Relaxed structures from a DFT study of these cases:
- a 2-atom Au cluster on bare β-Mo2N(001)
- a single Au adatom on bare β-Mo2N(001)
- a 3-atom Au cluster on bare β-Mo2N(001)
- a 4-atom Au cluster on bare β-Mo2N(001)
- a 5-atom Au cluster on bare β-Mo2N(001)
- a 6-atom Au cluster on bare β-Mo2N(001)

They can include metastable forms and reference structures, such as a clean host or a free molecule. Learned potentials proposed many of the starting structures, and made any amorphous part.

A slab (AuMo64N32), relaxed in PBEsol with the first 48 atoms held:
97
Lattice="12.0144 0 0 0 12.0144 0 0 0 24.9" pbc="T T F"
Mo 3.004 0 2
Mo 9.011 0 2
Mo 0 3.004 2
Mo 6.007 3.004 2
Mo 3.004 6.007 2
Mo 9.011 6.007 2
Mo 0 9.011 2
Mo 6.007 9.011 2
N 4.505 1.502 2.11
N 10.513 1.502 2.11
N 1.502 4.505 2.11
N 7.509 4.505 2.11
N 4.505 7.509 2.11
N 10.513 7.509 2.11
N 1.502 10.513 2.11
N 7.509 10.513 2.11
Mo 0 0 2.221
Mo 6.007 0 2.221
Mo 3.004 3.004 2.221
Mo 9.011 3.004 2.221
Mo 0 6.007 2.221
Mo 6.007 6.007 2.221
Mo 3.004 9.011 2.221
Mo 9.011 9.011 2.221
Mo 1.502 1.502 3.975
Mo 7.509 1.502 3.975
Mo 4.505 4.505 3.975
Mo 10.513 4.505 3.975
Mo 1.502 7.509 3.975
Mo 7.509 7.509 3.975
Mo 4.505 10.513 3.975
Mo 10.513 10.513 3.975
N 3.004 0 4.085
N 9.011 0 4.085
N 0 3.004 4.085
N 6.007 3.004 4.085
N 3.004 6.007 4.085
N 9.011 6.007 4.085
N 0 9.011 4.085
N 6.007 9.011 4.085
Mo 4.505 1.502 4.196
Mo 10.513 1.502 4.196
Mo 1.502 4.505 4.196
Mo 7.509 4.505 4.196
Mo 4.505 7.509 4.196
Mo 10.513 7.509 4.196
Mo 1.502 10.513 4.196
Mo 7.509 10.513 4.196
N 1.502 1.504 6.06
N 7.509 1.502 6.062
N 4.501 4.51 6.065
N 10.514 4.506 6.06
N 1.506 7.505 6.064
N 7.507 7.509 6.06
N 4.505 10.511 6.06
N 10.513 10.513 6.062
Mo 6.012 0 6.154
Mo 12.01 0.001 6.154
Mo 3.001 3.006 6.163
Mo 9.011 2.999 6.154
Mo 0.003 6.005 6.163
Mo 6.005 6.009 6.163
Mo 3.006 9.008 6.163
Mo 9.01 9.015 6.154
Mo 3.004 0 6.274
Mo 9.011 0 6.258
Mo 6.006 3.005 6.267
Mo 12.012 3.001 6.271
Mo 3.003 6.007 6.273
Mo 9.011 6.007 6.274
Mo 0.001 9.01 6.267
Mo 6.009 9.013 6.27
Mo 4.501 1.508 7.94
Mo 1.5 4.503 7.941
Mo 7.503 4.51 7.94
Mo 4.508 7.511 7.94
Mo 10.519 7.504 7.94
Mo 1.506 10.507 7.94
Mo 1.507 1.512 8.033
Mo 10.493 1.482 7.976
Mo 4.511 4.5 8.038
Mo 10.523 4.511 8.033
Mo 1.496 7.515 8.038
Mo 7.499 7.504 8.032
Mo 4.5 10.502 8.033
Mo 7.529 10.532 7.976
Mo 7.515 1.496 8.054
Mo 10.507 10.518 8.054
N 5.977 0.006 8.277
N 3.001 3.011 8.324
N 9.005 3.034 8.277
N 0.007 6.005 8.324
N 6 6.01 8.324
N 3.006 9.004 8.324
N 9.016 8.98 8.277
N 0.031 12.009 8.277
Au 9.011 0 9.88

A slab (AuMo64N32, net moment 0.2 μB), relaxed in r2SCAN+rVV10 with the first 48 atoms held:
97
Lattice="12.0144 0 0 0 12.0144 0 0 0 24.9" pbc="T T F"
Mo 3.004 0 2
Mo 9.011 0 2
Mo 0 3.004 2
Mo 6.007 3.004 2
Mo 3.004 6.007 2
Mo 9.011 6.007 2
Mo 0 9.011 2
Mo 6.007 9.011 2
N 4.505 1.502 2.11
N 10.513 1.502 2.11
N 1.502 4.505 2.11
N 7.509 4.505 2.11
N 4.505 7.509 2.11
N 10.513 7.509 2.11
N 1.502 10.513 2.11
N 7.509 10.513 2.11
Mo 0 0 2.221
Mo 6.007 0 2.221
Mo 3.004 3.004 2.221
Mo 9.011 3.004 2.221
Mo 0 6.007 2.221
Mo 6.007 6.007 2.221
Mo 3.004 9.011 2.221
Mo 9.011 9.011 2.221
Mo 1.502 1.502 3.975
Mo 7.509 1.502 3.975
Mo 4.505 4.505 3.975
Mo 10.513 4.505 3.975
Mo 1.502 7.509 3.975
Mo 7.509 7.509 3.975
Mo 4.505 10.513 3.975
Mo 10.513 10.513 3.975
N 3.004 0 4.085
N 9.011 0 4.085
N 0 3.004 4.085
N 6.007 3.004 4.085
N 3.004 6.007 4.085
N 9.011 6.007 4.085
N 0 9.011 4.085
N 6.007 9.011 4.085
Mo 4.505 1.502 4.196
Mo 10.513 1.502 4.196
Mo 1.502 4.505 4.196
Mo 7.509 4.505 4.196
Mo 4.505 7.509 4.196
Mo 10.513 7.509 4.196
Mo 1.502 10.513 4.196
Mo 7.509 10.513 4.196
N 1.5 1.502 6.075
N 7.507 1.5 6.075
N 4.5 4.508 6.079
N 10.513 4.504 6.074
N 1.505 7.503 6.079
N 7.506 7.508 6.074
N 4.504 10.51 6.074
N 10.511 10.511 6.075
Mo 12.008 0.001 6.171
Mo 3 3.006 6.183
Mo 9.012 2.997 6.171
Mo 0.002 6.004 6.183
Mo 6.004 6.01 6.183
Mo 3.006 9.008 6.183
Mo 9.009 9.015 6.171
Mo 6.012 12.012 6.171
Mo 9.01 -0.001 6.29
Mo 6.005 3.003 6.297
Mo 12.011 3 6.303
Mo 3.002 6.006 6.305
Mo 9.01 6.006 6.305
Mo 0 9.009 6.297
Mo 6.008 9.011 6.302
Mo 3.002 12.013 6.306
Mo 4.5 1.506 7.96
Mo 10.493 1.482 7.999
Mo 1.499 4.503 7.961
Mo 7.503 4.508 7.96
Mo 4.506 7.51 7.961
Mo 10.517 7.504 7.96
Mo 1.505 10.506 7.96
Mo 7.527 10.531 7.997
Mo 1.508 1.512 8.062
Mo 7.516 1.494 8.081
Mo 4.512 4.497 8.069
Mo 10.523 4.511 8.062
Mo 1.494 7.515 8.069
Mo 7.497 7.502 8.062
Mo 4.498 10.501 8.062
Mo 10.504 10.519 8.081
N 5.976 0.003 8.314
N 9.006 3.033 8.314
N 9.014 8.98 8.314
N 0.029 12.009 8.314
N 3.001 3.01 8.37
N 0.007 6.005 8.369
N 5.999 6.008 8.369
N 3.005 9.002 8.369
Au 9.01 -0.001 9.949

A slab (AuMo64N32), relaxed in RPBE with the first 48 atoms held:
97
Lattice="12.0144 0 0 0 12.0144 0 0 0 24.9" pbc="T T F"
Mo 3.004 0 2
Mo 9.011 0 2
Mo 0 3.004 2
Mo 6.007 3.004 2
Mo 3.004 6.007 2
Mo 9.011 6.007 2
Mo 0 9.011 2
Mo 6.007 9.011 2
N 4.505 1.502 2.11
N 10.513 1.502 2.11
N 1.502 4.505 2.11
N 7.509 4.505 2.11
N 4.505 7.509 2.11
N 10.513 7.509 2.11
N 1.502 10.513 2.11
N 7.509 10.513 2.11
Mo 0 0 2.221
Mo 6.007 0 2.221
Mo 3.004 3.004 2.221
Mo 9.011 3.004 2.221
Mo 0 6.007 2.221
Mo 6.007 6.007 2.221
Mo 3.004 9.011 2.221
Mo 9.011 9.011 2.221
Mo 1.502 1.502 3.975
Mo 7.509 1.502 3.975
Mo 4.505 4.505 3.975
Mo 10.513 4.505 3.975
Mo 1.502 7.509 3.975
Mo 7.509 7.509 3.975
Mo 4.505 10.513 3.975
Mo 10.513 10.513 3.975
N 3.004 0 4.085
N 9.011 0 4.085
N 0 3.004 4.085
N 6.007 3.004 4.085
N 3.004 6.007 4.085
N 9.011 6.007 4.085
N 0 9.011 4.085
N 6.007 9.011 4.085
Mo 4.505 1.502 4.196
Mo 10.513 1.502 4.196
Mo 1.502 4.505 4.196
Mo 7.509 4.505 4.196
Mo 4.505 7.509 4.196
Mo 10.513 7.509 4.196
Mo 1.502 10.513 4.196
Mo 7.509 10.513 4.196
N 1.501 1.503 6.129
N 7.509 1.501 6.128
N 4.503 4.508 6.135
N 10.513 4.505 6.128
N 1.505 7.506 6.135
N 7.508 7.51 6.128
N 4.506 10.512 6.128
N 10.512 10.513 6.128
Mo 9.011 0 6.347
Mo 12.008 0.002 6.251
Mo 3.002 3.005 6.255
Mo 9.013 2.997 6.251
Mo 0.002 6.005 6.255
Mo 6.006 6.009 6.255
Mo 3.006 9.009 6.255
Mo 9.009 9.018 6.251
Mo 6.014 12.013 6.251
Mo 3.004 0 6.36
Mo 6.008 3.003 6.355
Mo 12.012 3.001 6.357
Mo 3.004 6.007 6.359
Mo 9.011 6.007 6.36
Mo 0 9.011 6.355
Mo 6.01 9.014 6.357
Mo 1.513 1.515 8.14
Mo 4.498 1.507 8.06
Mo 10.488 1.478 8.098
Mo 1.499 4.503 8.06
Mo 4.51 4.501 8.148
Mo 7.503 4.513 8.06
Mo 10.526 4.516 8.14
Mo 1.497 7.514 8.148
Mo 4.508 7.511 8.06
Mo 7.496 7.498 8.14
Mo 10.518 7.502 8.06
Mo 1.509 10.507 8.06
Mo 4.495 10.499 8.14
Mo 7.533 10.537 8.098
Mo 7.524 1.487 8.163
Mo 10.498 10.528 8.163
N 5.974 0.004 8.426
N 9.007 3.037 8.426
N 9.014 8.978 8.426
N 0.033 12.011 8.426
N 3.002 3.014 8.484
N 0.01 6.006 8.484
N 5.998 6.009 8.484
N 3.005 9.001 8.484
Au 9.011 0 10.156

A slab (Au2Mo64N32), relaxed in PBEsol with the first 48 atoms held:
98
Lattice="12.0144 0 0 0 12.0144 0 0 0 24.9" pbc="T T F"
Mo 3.004 0 2
Mo 9.011 0 2
Mo 0 3.004 2
Mo 6.007 3.004 2
Mo 3.004 6.007 2
Mo 9.011 6.007 2
Mo 0 9.011 2
Mo 6.007 9.011 2
N 4.505 1.502 2.11
N 10.513 1.502 2.11
N 1.502 4.505 2.11
N 7.509 4.505 2.11
N 4.505 7.509 2.11
N 10.513 7.509 2.11
N 1.502 10.513 2.11
N 7.509 10.513 2.11
Mo 0 0 2.221
Mo 6.007 0 2.221
Mo 3.004 3.004 2.221
Mo 9.011 3.004 2.221
Mo 0 6.007 2.221
Mo 6.007 6.007 2.221
Mo 3.004 9.011 2.221
Mo 9.011 9.011 2.221
Mo 1.502 1.502 3.975
Mo 7.509 1.502 3.975
Mo 4.505 4.505 3.975
Mo 10.513 4.505 3.975
Mo 1.502 7.509 3.975
Mo 7.509 7.509 3.975
Mo 4.505 10.513 3.975
Mo 10.513 10.513 3.975
N 3.004 0 4.085
N 9.011 0 4.085
N 0 3.004 4.085
N 6.007 3.004 4.085
N 3.004 6.007 4.085
N 9.011 6.007 4.085
N 0 9.011 4.085
N 6.007 9.011 4.085
Mo 4.505 1.502 4.196
Mo 10.513 1.502 4.196
Mo 1.502 4.505 4.196
Mo 7.509 4.505 4.196
Mo 4.505 7.509 4.196
Mo 10.513 7.509 4.196
Mo 1.502 10.513 4.196
Mo 7.509 10.513 4.196
N 1.501 1.502 6.06
N 7.508 1.503 6.063
N 4.503 4.508 6.063
N 10.512 4.506 6.06
N 1.505 7.505 6.062
N 7.509 7.51 6.059
N 4.505 10.513 6.06
N 10.513 10.512 6.069
Mo 9.009 0.002 6.245
Mo 3.002 3.003 6.163
Mo 9.013 2.999 6.159
Mo 0 6.005 6.163
Mo 6.008 6.008 6.163
Mo 3.006 9.011 6.162
Mo 9.013 9.016 6.161
Mo 6.012 12.013 6.159
Mo 12.009 12.013 6.162
Mo 3.003 0 6.274
Mo 0.011 3.014 6.267
Mo 6.004 3.007 6.266
Mo 3.004 6.007 6.271
Mo 9.01 6.008 6.274
Mo 0.006 9.005 6.264
Mo 5.995 8.998 6.266
Mo 4.508 1.505 7.94
Mo 1.501 4.502 7.941
Mo 7.506 4.503 7.94
Mo 4.509 7.51 7.942
Mo 10.518 7.514 7.94
Mo 1.496 10.507 7.941
Mo 1.504 1.516 8.033
Mo 10.498 1.486 7.975
Mo 4.508 4.503 8.036
Mo 10.529 4.507 8.032
Mo 1.498 7.513 8.034
Mo 7.494 7.507 8.033
Mo 4.505 10.496 8.032
Mo 7.527 10.53 7.974
Mo 7.525 1.484 8.05
Mo 10.483 10.54 8.056
N 5.979 0.001 8.294
N 3.005 3.009 8.325
N 9.009 3.031 8.293
N 0.007 6.007 8.324
N 6.002 6.006 8.325
N 3.004 9.004 8.324
N 9.012 8.979 8.298
N 0.032 12.013 8.298
Au 9.004 0.013 9.881
Au 8.683 0.505 12.329

A slab (Au2Mo64N32, net moment 0.1 μB), relaxed in r2SCAN+rVV10 with the first 48 atoms held:
98
Lattice="12.0144 0 0 0 12.0144 0 0 0 24.9" pbc="T T F"
Mo 3.004 0 2
Mo 9.011 0 2
Mo 0 3.004 2
Mo 6.007 3.004 2
Mo 3.004 6.007 2
Mo 9.011 6.007 2
Mo 0 9.011 2
Mo 6.007 9.011 2
N 4.505 1.502 2.11
N 10.513 1.502 2.11
N 1.502 4.505 2.11
N 7.509 4.505 2.11
N 4.505 7.509 2.11
N 10.513 7.509 2.11
N 1.502 10.513 2.11
N 7.509 10.513 2.11
Mo 0 0 2.221
Mo 6.007 0 2.221
Mo 3.004 3.004 2.221
Mo 9.011 3.004 2.221
Mo 0 6.007 2.221
Mo 6.007 6.007 2.221
Mo 3.004 9.011 2.221
Mo 9.011 9.011 2.221
Mo 1.502 1.502 3.975
Mo 7.509 1.502 3.975
Mo 4.505 4.505 3.975
Mo 10.513 4.505 3.975
Mo 1.502 7.509 3.975
Mo 7.509 7.509 3.975
Mo 4.505 10.513 3.975
Mo 10.513 10.513 3.975
N 3.004 0 4.085
N 9.011 0 4.085
N 0 3.004 4.085
N 6.007 3.004 4.085
N 3.004 6.007 4.085
N 9.011 6.007 4.085
N 0 9.011 4.085
N 6.007 9.011 4.085
Mo 4.505 1.502 4.196
Mo 10.513 1.502 4.196
Mo 1.502 4.505 4.196
Mo 7.509 4.505 4.196
Mo 4.505 7.509 4.196
Mo 10.513 7.509 4.196
Mo 1.502 10.513 4.196
Mo 7.509 10.513 4.196
N 1.5 1.501 6.074
N 7.507 1.503 6.077
N 4.503 4.507 6.078
N 10.512 4.506 6.074
N 1.505 7.505 6.076
N 7.509 7.509 6.074
N 4.504 10.513 6.074
N 10.513 10.512 6.084
Mo 3.002 3.003 6.183
Mo 9.013 2.998 6.176
Mo 0 6.004 6.182
Mo 6.008 6.008 6.182
Mo 3.006 9.011 6.181
Mo 9.013 9.016 6.179
Mo 6.012 12.012 6.177
Mo 12.009 12.012 6.18
Mo 3.002 0 6.306
Mo 9.008 0.002 6.277
Mo 0.011 3.014 6.299
Mo 6.004 3.007 6.297
Mo 3.004 6.006 6.303
Mo 9.01 6.007 6.306
Mo 0.006 9.004 6.295
Mo 5.994 8.997 6.298
Mo 4.508 1.504 7.961
Mo 10.498 1.486 7.996
Mo 1.501 4.502 7.963
Mo 7.506 4.502 7.961
Mo 4.508 7.509 7.963
Mo 10.518 7.515 7.961
Mo 1.495 10.507 7.961
Mo 7.526 10.528 7.995
Mo 1.504 1.517 8.063
Mo 7.525 1.483 8.079
Mo 4.507 4.503 8.066
Mo 10.53 4.507 8.062
Mo 1.497 7.513 8.063
Mo 7.493 7.506 8.063
Mo 4.505 10.495 8.062
Mo 10.482 10.541 8.086
N 5.979 0 8.335
N 9.01 3.031 8.334
N 9.011 8.977 8.34
N 0.032 12.013 8.34
N 3.005 3.009 8.37
N 0.006 6.007 8.369
N 6.001 6.005 8.37
N 3.003 9.004 8.369
Au 9.004 0.013 9.923
Au 8.619 0.58 12.353

A slab (Au2Mo64N32), relaxed in RPBE with the first 48 atoms held:
98
Lattice="12.0144 0 0 0 12.0144 0 0 0 24.9" pbc="T T F"
Mo 3.004 0 2
Mo 9.011 0 2
Mo 0 3.004 2
Mo 6.007 3.004 2
Mo 3.004 6.007 2
Mo 9.011 6.007 2
Mo 0 9.011 2
Mo 6.007 9.011 2
N 4.505 1.502 2.11
N 10.513 1.502 2.11
N 1.502 4.505 2.11
N 7.509 4.505 2.11
N 4.505 7.509 2.11
N 10.513 7.509 2.11
N 1.502 10.513 2.11
N 7.509 10.513 2.11
Mo 0 0 2.221
Mo 6.007 0 2.221
Mo 3.004 3.004 2.221
Mo 9.011 3.004 2.221
Mo 0 6.007 2.221
Mo 6.007 6.007 2.221
Mo 3.004 9.011 2.221
Mo 9.011 9.011 2.221
Mo 1.502 1.502 3.975
Mo 7.509 1.502 3.975
Mo 4.505 4.505 3.975
Mo 10.513 4.505 3.975
Mo 1.502 7.509 3.975
Mo 7.509 7.509 3.975
Mo 4.505 10.513 3.975
Mo 10.513 10.513 3.975
N 3.004 0 4.085
N 9.011 0 4.085
N 0 3.004 4.085
N 6.007 3.004 4.085
N 3.004 6.007 4.085
N 9.011 6.007 4.085
N 0 9.011 4.085
N 6.007 9.011 4.085
Mo 4.505 1.502 4.196
Mo 10.513 1.502 4.196
Mo 1.502 4.505 4.196
Mo 7.509 4.505 4.196
Mo 4.505 7.509 4.196
Mo 10.513 7.509 4.196
Mo 1.502 10.513 4.196
Mo 7.509 10.513 4.196
N 1.501 1.501 6.129
N 7.508 1.503 6.134
N 4.503 4.508 6.133
N 10.512 4.505 6.128
N 1.504 7.507 6.132
N 7.51 7.51 6.128
N 4.506 10.514 6.128
N 10.514 10.511 6.137
Mo 9.01 0 6.329
Mo 12.008 0.001 6.258
Mo 3.002 3.003 6.255
Mo 9.013 2.997 6.256
Mo 0 6.005 6.254
Mo 6.008 6.009 6.254
Mo 3.006 9.011 6.254
Mo 9.01 9.018 6.258
Mo 6.014 12.013 6.256
Mo 3.003 0 6.362
Mo 0.012 3.016 6.353
Mo 6.004 3.007 6.353
Mo 3.004 6.007 6.359
Mo 9.01 6.007 6.361
Mo 0.004 9.007 6.353
Mo 5.995 8.999 6.353
Mo 1.507 1.52 8.141
Mo 4.509 1.506 8.059
Mo 10.49 1.479 8.099
Mo 1.5 4.503 8.061
Mo 4.509 4.502 8.144
Mo 7.506 4.502 8.059
Mo 10.531 4.511 8.14
Mo 1.497 7.514 8.143
Mo 4.508 7.511 8.061
Mo 7.491 7.504 8.14
Mo 10.517 7.513 8.059
Mo 1.497 10.508 8.06
Mo 4.5 10.495 8.14
Mo 7.531 10.534 8.098
Mo 7.543 1.467 8.162
Mo 10.474 10.551 8.165
N 0.034 0 8.448
N 5.975 0 8.445
N 9.011 3.036 8.445
N 9.011 8.977 8.447
N 3.005 3.011 8.483
N 0.009 6.008 8.482
N 6 6.006 8.483
N 3.003 9.002 8.482
Au 9.003 0.002 10.151
Au 8.888 0.053 12.728

A slab (Au3Mo64N32), relaxed in PBEsol with the first 48 atoms held:
99
Lattice="12.0144 0 0 0 12.0144 0 0 0 24.9" pbc="T T F"
Mo 3.004 0 2
Mo 9.011 0 2
Mo 0 3.004 2
Mo 6.007 3.004 2
Mo 3.004 6.007 2
Mo 9.011 6.007 2
Mo 0 9.011 2
Mo 6.007 9.011 2
N 4.505 1.502 2.11
N 10.513 1.502 2.11
N 1.502 4.505 2.11
N 7.509 4.505 2.11
N 4.505 7.509 2.11
N 10.513 7.509 2.11
N 1.502 10.513 2.11
N 7.509 10.513 2.11
Mo 0 0 2.221
Mo 6.007 0 2.221
Mo 3.004 3.004 2.221
Mo 9.011 3.004 2.221
Mo 0 6.007 2.221
Mo 6.007 6.007 2.221
Mo 3.004 9.011 2.221
Mo 9.011 9.011 2.221
Mo 1.502 1.502 3.975
Mo 7.509 1.502 3.975
Mo 4.505 4.505 3.975
Mo 10.513 4.505 3.975
Mo 1.502 7.509 3.975
Mo 7.509 7.509 3.975
Mo 4.505 10.513 3.975
Mo 10.513 10.513 3.975
N 3.004 0 4.085
N 9.011 0 4.085
N 0 3.004 4.085
N 6.007 3.004 4.085
N 3.004 6.007 4.085
N 9.011 6.007 4.085
N 0 9.011 4.085
N 6.007 9.011 4.085
Mo 4.505 1.502 4.196
Mo 10.513 1.502 4.196
Mo 1.502 4.505 4.196
Mo 7.509 4.505 4.196
Mo 4.505 7.509 4.196
Mo 10.513 7.509 4.196
Mo 1.502 10.513 4.196
Mo 7.509 10.513 4.196
Mo 6.006 0.004 6.14
N 1.497 1.503 6.064
N 7.514 1.5 6.064
Mo 3.006 3 6.136
N 4.508 4.508 6.054
N 10.515 4.501 6.064
Mo 12.01 6.008 6.14
N 1.504 7.511 6.055
N 7.506 7.506 6.054
Mo 9.014 9.008 6.135
N 4.503 10.51 6.055
N 10.511 10.517 6.064
Mo 12.002 0.013 6.174
Mo 9.023 2.991 6.165
Mo 6.005 6.009 6.155
Mo 3.005 9.009 6.155
Mo 9.014 0.003 6.258
Mo 6.016 3.004 6.267
Mo 12.012 3.001 6.259
Mo 3.033 6.036 6.255
Mo 9.01 5.999 6.267
Mo 0.001 9.019 6.267
Mo 5.978 8.981 6.255
Mo 2.996 12.013 6.267
Mo 4.504 1.502 7.933
Mo 1.508 4.508 7.948
Mo 7.504 4.51 7.946
Mo 4.505 7.509 7.945
Mo 10.513 7.51 7.933
Mo 1.504 10.511 7.948
Mo 7.506 10.507 7.948
Mo 4.521 4.51 8.024
Mo 1.507 7.523 8.024
Mo 7.504 7.494 8.024
Mo 4.491 10.508 8.024
Mo 1.506 1.535 8.054
Mo 7.502 1.463 8.054
Mo 10.507 1.508 8.084
Mo 10.552 4.513 8.054
Mo 10.48 10.508 8.054
N 3.043 3.01 8.257
N 8.967 3.047 8.257
N 0.009 6.048 8.263
N 5.997 6.017 8.323
N 3.011 9.003 8.322
N 9.004 8.971 8.257
N 0.036 11.978 8.274
N 5.967 12.006 8.263
Au 0.206 3.197 9.88
Au 8.816 11.808 9.88
Au 10.398 1.616 10.853

A slab (Au3Mo64N32), relaxed in PBEsol with the first 48 atoms held:
99
Lattice="12.0144 0 0 0 12.0144 0 0 0 24.9" pbc="T T F"
Mo 3.004 0 2
Mo 9.011 0 2
Mo 0 3.004 2
Mo 6.007 3.004 2
Mo 3.004 6.007 2
Mo 9.011 6.007 2
Mo 0 9.011 2
Mo 6.007 9.011 2
N 4.505 1.502 2.11
N 10.513 1.502 2.11
N 1.502 4.505 2.11
N 7.509 4.505 2.11
N 4.505 7.509 2.11
N 10.513 7.509 2.11
N 1.502 10.513 2.11
N 7.509 10.513 2.11
Mo 0 0 2.221
Mo 6.007 0 2.221
Mo 3.004 3.004 2.221
Mo 9.011 3.004 2.221
Mo 0 6.007 2.221
Mo 6.007 6.007 2.221
Mo 3.004 9.011 2.221
Mo 9.011 9.011 2.221
Mo 1.502 1.502 3.975
Mo 7.509 1.502 3.975
Mo 4.505 4.505 3.975
Mo 10.513 4.505 3.975
Mo 1.502 7.509 3.975
Mo 7.509 7.509 3.975
Mo 4.505 10.513 3.975
Mo 10.513 10.513 3.975
N 3.004 0 4.085
N 9.011 0 4.085
N 0 3.004 4.085
N 6.007 3.004 4.085
N 3.004 6.007 4.085
N 9.011 6.007 4.085
N 0 9.011 4.085
N 6.007 9.011 4.085
Mo 4.505 1.502 4.196
Mo 10.513 1.502 4.196
Mo 1.502 4.505 4.196
Mo 7.509 4.505 4.196
Mo 4.505 7.509 4.196
Mo 10.513 7.509 4.196
Mo 1.502 10.513 4.196
Mo 7.509 10.513 4.196
N 7.509 1.502 6.05
N 1.502 7.509 6.05
N 1.502 1.502 6.055
Mo 9.018 3.008 6.144
N 4.511 4.511 6.059
N 10.515 4.503 6.055
Mo 12.009 6 6.144
N 7.509 7.51 6.071
Mo 3.008 9.018 6.144
N 4.503 10.515 6.055
N 10.508 10.508 6.059
Mo 6 12.009 6.144
Mo 2.988 0.016 6.247
Mo 0.016 2.988 6.247
Mo 3.012 3.012 6.159
Mo 6.022 6.023 6.16
Mo 8.996 8.996 6.159
Mo 12.006 12.006 6.159
Mo 6.015 3.01 6.268
Mo 3.01 6.015 6.268
Mo 9.011 6.006 6.274
Mo 6.006 9.011 6.274
Mo 12.008 9.004 6.267
Mo 9.003 12.008 6.267
Mo 4.5 1.51 7.93
Mo 10.518 1.494 7.93
Mo 1.51 4.5 7.93
Mo 1.494 10.518 7.93
Mo 1.502 1.502 8.027
Mo 7.509 1.501 8.02
Mo 4.489 4.489 8.029
Mo 7.537 4.514 7.975
Mo 1.501 7.509 8.02
Mo 4.514 7.537 7.975
Mo 10.503 7.482 7.975
Mo 7.482 10.503 7.975
Mo 10.528 10.528 8.028
Mo 10.54 4.478 8.05
Mo 7.507 7.507 8.14
Mo 4.478 10.54 8.051
N 0.005 0.006 8.327
N 5.992 0.043 8.268
N 2.998 2.998 8.328
N 9.026 2.961 8.269
N 0.042 5.992 8.268
N 5.976 5.976 8.261
N 2.961 9.026 8.269
N 9.04 9.04 8.26
Au 9.154 5.866 9.851
Au 5.866 9.154 9.851
Au 7.495 7.495 10.986

A slab (Au3Mo64N32), relaxed in PBEsol with the first 48 atoms held:
99
Lattice="12.0144 0 0 0 12.0144 0 0 0 24.9" pbc="T T F"
Mo 3.004 0 2
Mo 9.011 0 2
Mo 0 3.004 2
Mo 6.007 3.004 2
Mo 3.004 6.007 2
Mo 9.011 6.007 2
Mo 0 9.011 2
Mo 6.007 9.011 2
N 4.505 1.502 2.11
N 10.513 1.502 2.11
N 1.502 4.505 2.11
N 7.509 4.505 2.11
N 4.505 7.509 2.11
N 10.513 7.509 2.11
N 1.502 10.513 2.11
N 7.509 10.513 2.11
Mo 0 0 2.221
Mo 6.007 0 2.221
Mo 3.004 3.004 2.221
Mo 9.011 3.004 2.221
Mo 0 6.007 2.221
Mo 6.007 6.007 2.221
Mo 3.004 9.011 2.221
Mo 9.011 9.011 2.221
Mo 1.502 1.502 3.975
Mo 7.509 1.502 3.975
Mo 4.505 4.505 3.975
Mo 10.513 4.505 3.975
Mo 1.502 7.509 3.975
Mo 7.509 7.509 3.975
Mo 4.505 10.513 3.975
Mo 10.513 10.513 3.975
N 3.004 0 4.085
N 9.011 0 4.085
N 0 3.004 4.085
N 6.007 3.004 4.085
N 3.004 6.007 4.085
N 9.011 6.007 4.085
N 0 9.011 4.085
N 6.007 9.011 4.085
Mo 4.505 1.502 4.196
Mo 10.513 1.502 4.196
Mo 1.502 4.505 4.196
Mo 7.509 4.505 4.196
Mo 4.505 7.509 4.196
Mo 10.513 7.509 4.196
Mo 1.502 10.513 4.196
Mo 7.509 10.513 4.196
N 1.505 1.502 6.059
N 7.505 1.506 6.063
N 4.51 4.501 6.063
N 10.511 4.506 6.059
N 1.502 7.51 6.058
N 7.51 7.508 6.059
Mo 2.997 9.015 6.149
N 4.507 10.516 6.058
N 10.514 10.512 6.06
Mo 6.005 0.002 6.164
Mo 3.006 3.002 6.164
Mo 9.008 3.006 6.163
Mo 6.009 6.005 6.164
Mo 12.012 6.015 6.155
Mo 9.018 9.008 6.157
Mo 0.004 12.008 6.152
Mo 3.006 0.003 6.268
Mo 9.008 0.004 6.267
Mo 0 3.004 6.274
Mo 6.006 3.003 6.274
Mo 3.007 6.005 6.267
Mo 9.009 6.005 6.268
Mo 0 9.011 6.257
Mo 6.006 9.009 6.274
Mo 4.505 1.502 7.939
Mo 10.507 1.503 7.938
Mo 1.506 4.505 7.939
Mo 7.509 4.506 7.939
Mo 4.507 7.504 7.938
Mo 7.509 10.518 7.938
Mo 1.511 1.508 8.031
Mo 7.515 1.495 8.036
Mo 4.5 4.51 8.036
Mo 10.501 4.5 8.032
Mo 7.504 7.498 8.032
Mo 10.523 7.521 7.973
Mo 1.487 10.499 7.976
Mo 4.512 10.523 8.031
Mo 10.511 10.509 8.05
Mo 1.496 7.51 8.05
N 6.006 0.005 8.325
N 12.009 0.029 8.276
N 3.009 3.003 8.324
N 9.004 3.005 8.323
N 0.003 5.978 8.284
N 6.008 6 8.323
N 3.033 9.005 8.27
N 8.981 9.014 8.287
Au 0.033 9.026 9.835
Au 0.668 9.253 12.271
Au 1.323 9.501 14.674
